Relaxed point defects in S4GeAg2Sr (I-42m)

Each is one defect in a periodic cell, named by the atoms that it adds and removes. Nearby atoms may have rearranged, and its site needn't be the most stable one. Unless it was free, the lattice is the bulk crystal's, which may come from another functional.

Ag in place of one S atom (Ag13Ge6S23Sr6, charge -2, atomic moments summing to 0.6 μB), relaxed in r2SCAN:
48
Lattice="-6.8514 0 7.6817 -6.8514 0 -7.6817 -3.4257 -10.277 -3.8408" pbc="T T T"
S -8.127 -5.524 -8.875
Ge -6.792 -6.72 -7.564
S -8.432 -1.427 -6.572
S -8.072 -8.075 -6.365
Ag -7.088 -3.426 -6.261
Ag -10.2 -6.999 -5.383
S -4.976 -9.021 -5.343
S -4.997 -0.987 -5.263
S -11.621 -9.031 -4.971
S -9.037 -4.79 -4.976
Sr -6.627 -6.814 -3.862
Ge -3.689 -10.128 -3.843
Ge -10.352 -3.464 -3.794
Sr -13.401 -6.719 -3.738
Sr -7.226 -0.135 -3.734
S -4.742 -4.645 -2.746
Ag -3.622 -0.199 -2.673
Ag -15.656 -8.953 -2.46
S -9.013 -9.036 -2.503
S -9.055 -2.183 -2.488
S -11.544 -4.669 -2.378
Ag -10.451 -0.176 -2.397
Ag -10.069 -6.75 -2.271
Ag -3.38 -6.669 -2.112
Ag -13.804 -3.362 -1.703
Ag -13.245 -9.986 -1.631
Ag -6.848 -3.437 -1.524
S -5.385 -8.25 -1.35
S -7.97 -5.637 -1.321
S -5.589 -1.289 -1.28
S -12.585 -1.217 -1.269
S -12.181 -7.897 -1.106
Sr -3.48 -3.421 -0.229
Ge -6.689 -6.944 -0.083
Ge -6.849 -0.054 0.061
Sr -10.669 -2.939 0.269
S -7.985 -8.265 1.148
S -5.353 -5.651 1.125
S -8.1 -1.418 1.302
S -12.395 -5.33 1.362
Ag -6.971 -3.678 1.577
Ag -3.533 -0.068 2.196
S -4.846 -2.264 2.61
S -8.659 -5.152 2.748
Ag -9.702 -7.476 2.978
Ge -10.236 -3.56 3.361
Sr -6.935 -0.088 3.918
S -9.002 -2.245 4.861

Ag in place of one Sr atom (Ag13Ge6S24Sr5, charge -1), relaxed in r2SCAN:
48
Lattice="-6.8514 0 7.6817 -6.8514 0 -7.6817 -3.4257 -10.277 -3.8408" pbc="T T T"
Ge -10.264 -10.238 -11.496
S -8.093 -5.597 -8.931
S -8.037 -8.08 -6.336
S -8.089 -1.207 -6.306
Ag -6.864 -3.37 -6.066
Ag -10.279 -6.908 -5.47
S -11.524 -9.082 -5.231
S -4.615 -2.218 -5.156
S -4.752 -9.054 -5.135
S -8.979 -4.731 -5.083
Sr -13.652 -6.896 -3.872
Sr -6.81 -6.814 -3.864
Ag -7.994 -0.026 -3.863
Ge -10.273 -3.447 -3.809
S -15.744 -8.866 -2.753
S -9.012 -8.935 -2.65
S -11.584 -4.738 -2.571
S -4.636 -4.714 -2.56
S -9.004 -2.175 -2.505
Ag -10.315 -6.852 -2.388
Ag -3.688 -0.096 -2.382
Ag -3.418 -6.871 -2.31
Ag -10.437 -0.037 -2.251
Ag -7.037 -10.217 -1.577
Ag -6.838 -3.407 -1.598
Ag -13.754 -3.431 -1.457
Ag -13.991 -10.183 -1.388
S -5.561 -8.117 -1.343
S -8.14 -5.538 -1.309
S -12.381 -8.188 -1.225
S -12.423 -1.337 -1.2
S -5.458 -1.424 -1.063
Ge -6.837 -6.831 -0.063
Ge -13.621 -6.839 0.039
Sr -10.237 -3.442 0.033
Sr -3.367 -3.422 0.029
Ge -6.844 -0.047 -0.037
S -8.127 -8.119 1.213
S -5.533 -5.554 1.215
S -12.333 -5.478 1.252
S -8.17 -1.237 1.291
Ag -6.865 -3.389 1.514
Ag -10.313 -6.892 2.307
S -8.866 -4.795 2.628
S -4.709 -2.159 2.597
Ge -10.186 -3.456 3.825
Sr -6.933 -0.002 3.841
S -8.956 -2.098 5.097

Sr in place of one S atom (Ag12Ge6S23Sr7, charge +2), loosely relaxed in r2SCAN:
48
Lattice="-6.8514 0 7.6817 -6.8514 0 -7.6817 -3.4257 -10.277 -3.8408" pbc="T T T"
Ge -10.252 -10.223 -11.332
Sr -8.629 -8.656 -9.366
S -8.233 -5.68 -9.175
S -8.138 -8.112 -6.509
S -8.313 -1.414 -6.545
Ag -7.064 -3.504 -6.312
Ag -6.788 -10.194 -5.983
Ag -10.218 -6.941 -5.338
S -4.762 -1.806 -5.184
S -4.639 -8.93 -5.131
S -11.539 -9.031 -5.036
S -8.98 -4.794 -4.973
Sr -13.37 -6.523 -4.085
Sr -6.764 -6.896 -3.895
Ge -3.524 -3.247 -3.931
Ge -10.186 -10.267 -3.79
Ge -10.335 -3.506 -3.786
Sr -7.291 -0.554 -3.659
S -5.002 -4.42 -2.8
S -8.926 -8.948 -2.517
S -11.579 -4.772 -2.441
S -9.142 -2.229 -2.384
Ag -10.139 -6.785 -2.242
Ag -10.383 -0.049 -1.957
Ag -3.797 -6.314 -1.895
Ag -13.799 -3.429 -1.719
S -12.556 -8.117 -1.454
Ag -7.029 -3.36 -1.365
S -7.922 -5.719 -1.347
S -5.503 -1.249 -1.268
S -5.203 -8.289 -1.235
S -12.495 -1.347 -1.176
Ge -6.631 -6.967 -0.066
Ge -13.681 -6.76 -0.047
Sr -10.45 -3.33 0.049
Sr -3.523 -3.286 -0.042
Sr -10.026 -10.273 0.135
S -5.342 -5.539 1.068
S -12.433 -5.471 1.192
S -7.932 -8.103 1.342
S -7.952 -1.419 1.263
Ag -6.871 -3.635 1.554
Ag -3.481 -0.061 1.896
Ag -10.203 -6.861 2.536
S -9.122 -4.654 2.513
S -4.777 -2.221 2.667
Ag -9.649 -0.244 2.66
S -8.985 -2.062 5.019

Sr in place of one Ag atom (Ag11Ge6S24Sr7, charge +1), loosely relaxed in r2SCAN:
48
Lattice="-6.8514 0 7.6817 -6.8514 0 -7.6817 -3.4257 -10.277 -3.8408" pbc="T T T"
S -8.141 -5.634 -8.989
Ge -6.887 -6.903 -7.663
S -8.178 -8.204 -6.421
S -8.158 -1.307 -6.401
Ag -13.765 -10.27 -6.106
Ag -6.852 -3.422 -6.114
Ag -6.726 -10.226 -6.042
Ag -10.271 -6.863 -5.388
S -11.564 -9.005 -5.099
S -8.99 -4.716 -5.098
S -4.719 -2.154 -5.116
S -4.607 -8.886 -4.97
Ge -10.282 -3.397 -3.851
Ge -10.262 -10.263 -3.806
Sr -7.14 -6.86 -3.826
Sr -13.394 -6.833 -3.834
Ge -3.486 -3.4 -3.786
Sr -6.807 -0.097 -3.813
Sr -3.432 -6.861 -2.961
S -8.993 -2.092 -2.591
S -15.675 -9.2 -2.501
S -9.031 -8.955 -2.496
S -11.535 -4.679 -2.529
S -4.872 -4.519 -2.453
Ag -10.283 -6.809 -2.147
Ag -6.842 -10.273 -1.513
Ag -13.749 -3.47 -1.55
Ag -6.978 -3.301 -1.487
S -5.569 -8.106 -1.3
S -12.419 -1.345 -1.289
S -12.353 -8.159 -1.177
S -8.17 -5.521 -1.185
S -5.498 -1.23 -1.201
Ge -6.807 -6.804 0.013
Sr -10.29 -3.355 0.032
Sr -3.452 -3.327 0.039
Ge -13.651 -0.066 0.041
S -5.503 -5.496 1.241
S -8.08 -8.071 1.341
Ag -10.277 -6.848 1.303
S -12.474 -5.602 1.319
S -8.117 -1.338 1.273
Ag -6.985 -3.516 1.612
Ag -10.117 -0.069 2.322
S -4.746 -2.112 2.592
S -9.073 -4.854 2.745
Sr -6.846 -0.067 3.874
S -8.977 -2.116 5.117

Ge in place of one S atom (Ag12Ge7S23Sr6, charge -2), loosely relaxed in r2SCAN:
48
Lattice="-6.8514 0 7.6817 -6.8514 0 -7.6817 -3.4257 -10.277 -3.8408" pbc="T T T"
S -8.02 -5.553 -8.918
Sr -10.27 -10.271 -7.774
S -8.234 -1.424 -6.495
S -8.089 -8.085 -6.376
Ag -6.792 -3.437 -6.181
Ag -10.265 -6.861 -5.443
S -4.857 -9.105 -5.203
S -11.545 -8.994 -5.167
S -4.666 -2.077 -5.157
S -9 -4.72 -5.127
Ge -10.271 -10.258 -3.854
Sr -6.686 -6.915 -3.853
Ge -10.299 -3.438 -3.872
Ge -3.474 -10.224 -3.795
Sr -13.54 -6.885 -3.802
S -8.942 -9.001 -2.604
Ge -15.825 -8.729 -2.558
S -11.533 -4.734 -2.57
S -9.008 -2.107 -2.626
S -4.773 -4.624 -2.55
Ag -3.506 -0.047 -2.394
Ag -10.209 -6.852 -2.306
Ag -10.389 -0.046 -2.28
Ag -3.489 -6.694 -2.06
Ag -13.804 -10.044 -1.925
Ag -13.761 -3.397 -1.508
Ag -6.952 -3.376 -1.499
S -5.591 -8.179 -1.254
S -8.145 -5.55 -1.316
S -12.472 -1.338 -1.268
S -5.564 -1.305 -1.26
S -12.199 -8.11 -1.123
Ge -6.892 -6.87 -0.041
Sr -10.37 -3.398 -0.02
Sr -3.427 -3.406 -0.031
Ge -13.582 -6.831 0.062
S -8.14 -8.162 1.245
S -5.586 -5.558 1.21
S -8.167 -1.234 1.26
S -12.327 -5.547 1.361
Ag -6.98 -3.449 1.544
Ag -3.403 -0.078 2.273
S -9.054 -4.757 2.447
S -4.798 -2.182 2.569
Ag -9.803 -7.235 3.009
Ge -10.291 -3.459 3.756
Sr -6.897 0 3.894
S -9.002 -2.172 5.028

Ge in place of one S atom (Ag12Ge7S23Sr6, charge -1, atomic moments summing to 0.6 μB), loosely relaxed in r2SCAN:
48
Lattice="-6.8514 0 7.6817 -6.8514 0 -7.6817 -3.4257 -10.277 -3.8408" pbc="T T T"
S -8.077 -5.542 -8.934
S -8.247 -1.41 -6.459
S -8.136 -8.114 -6.447
Ag -6.837 -3.46 -6.205
Ag -10.247 -6.871 -5.395
S -4.866 -9.078 -5.223
S -11.55 -8.987 -5.133
S -9.002 -4.722 -5.094
S -4.703 -2.115 -5.135
Sr -6.729 -6.907 -3.878
Ge -10.299 -3.426 -3.85
Sr -6.854 -0.078 -3.857
Ge -10.273 -10.259 -3.831
Ge -3.554 -10.269 -3.829
Sr -13.507 -6.786 -3.806
Ge -15.792 -8.756 -2.695
S -8.944 -8.989 -2.585
S -4.772 -4.645 -2.565
S -8.995 -2.108 -2.602
S -11.54 -4.714 -2.537
Ag -3.508 -0.052 -2.382
Ag -10.211 -6.837 -2.272
Ag -10.356 -0.051 -2.296
Ag -3.46 -6.728 -2.126
Ag -13.885 -10.094 -1.719
Ag -13.737 -3.397 -1.54
Ag -6.937 -3.377 -1.489
S -5.476 -8.174 -1.251
S -8.091 -5.582 -1.333
S -12.474 -1.3 -1.257
S -12.261 -8.113 -1.187
S -5.557 -1.303 -1.234
Sr -10.322 -10.269 0.03
Ge -6.811 -6.853 -0.046
Ge -13.625 -6.833 0.021
Sr -10.356 -3.39 -0.006
Sr -3.44 -3.416 -0.03
S -8.08 -8.167 1.214
S -5.549 -5.531 1.224
S -12.364 -5.56 1.321
S -8.176 -1.226 1.282
Ag -6.966 -3.431 1.556
Ag -3.427 -0.03 2.271
S -9.055 -4.749 2.439
S -4.784 -2.171 2.584
Ag -9.774 -7.215 2.936
Ge -10.287 -3.467 3.772
S -8.991 -2.172 5.026

Ge in place of one Ag atom (Ag11Ge7S24Sr6, charge +1), loosely relaxed in r2SCAN:
48
Lattice="-6.8514 0 7.6817 -6.8514 0 -7.6817 -3.4257 -10.277 -3.8408" pbc="T T T"
S -9.132 -8.786 -10.118
Ge -10.228 -6.803 -8.842
S -8.183 -8.137 -6.498
S -8.162 -1.257 -6.351
Ag -6.877 -3.399 -6.157
Ag -13.741 -10.235 -6.14
Ag -10.295 -6.82 -5.544
S -11.565 -8.988 -5.159
S -4.795 -8.939 -5.088
S -9.004 -4.687 -5.102
S -4.731 -2.264 -4.953
Sr -13.687 -6.866 -3.928
Sr -6.881 -6.847 -3.902
Ge -10.312 -10.261 -3.833
Ge -3.513 -10.147 -3.75
Ge -10.317 -3.425 -3.825
Sr -6.895 -0.141 -3.79
S -8.999 -8.943 -2.618
S -11.602 -4.721 -2.553
S -9.052 -2.111 -2.549
Ag -10.339 -6.859 -2.357
S -4.523 -4.932 -2.428
Ag -3.443 0 -2.288
Ag -13.578 -3.276 -1.606
Ag -6.885 -3.374 -1.474
S -5.662 -8.166 -1.357
S -14.896 -5.519 -1.373
S -8.139 -5.517 -1.355
S -12.454 -8.214 -1.304
S -5.547 -1.29 -1.232
S -12.377 -1.114 -1.099
Ge -13.681 -6.866 -0.051
Ge -6.893 -6.819 -0.067
Sr -10.308 -10.252 0.018
Sr -10.284 -3.401 0.045
Sr -3.449 -3.255 0.076
S -8.18 -8.113 1.202
S -12.43 -5.53 1.21
S -5.565 -5.531 1.177
S -8.19 -1.264 1.276
Ag -6.922 -3.42 1.573
Ag -10.309 -6.848 1.972
Ag -10.444 -0.055 2.324
Ag -3.542 -0.04 2.319
S -8.942 -4.769 2.591
S -4.819 -2.154 2.63
Ge -10.188 -3.536 3.936
S -8.945 -2.149 5.157
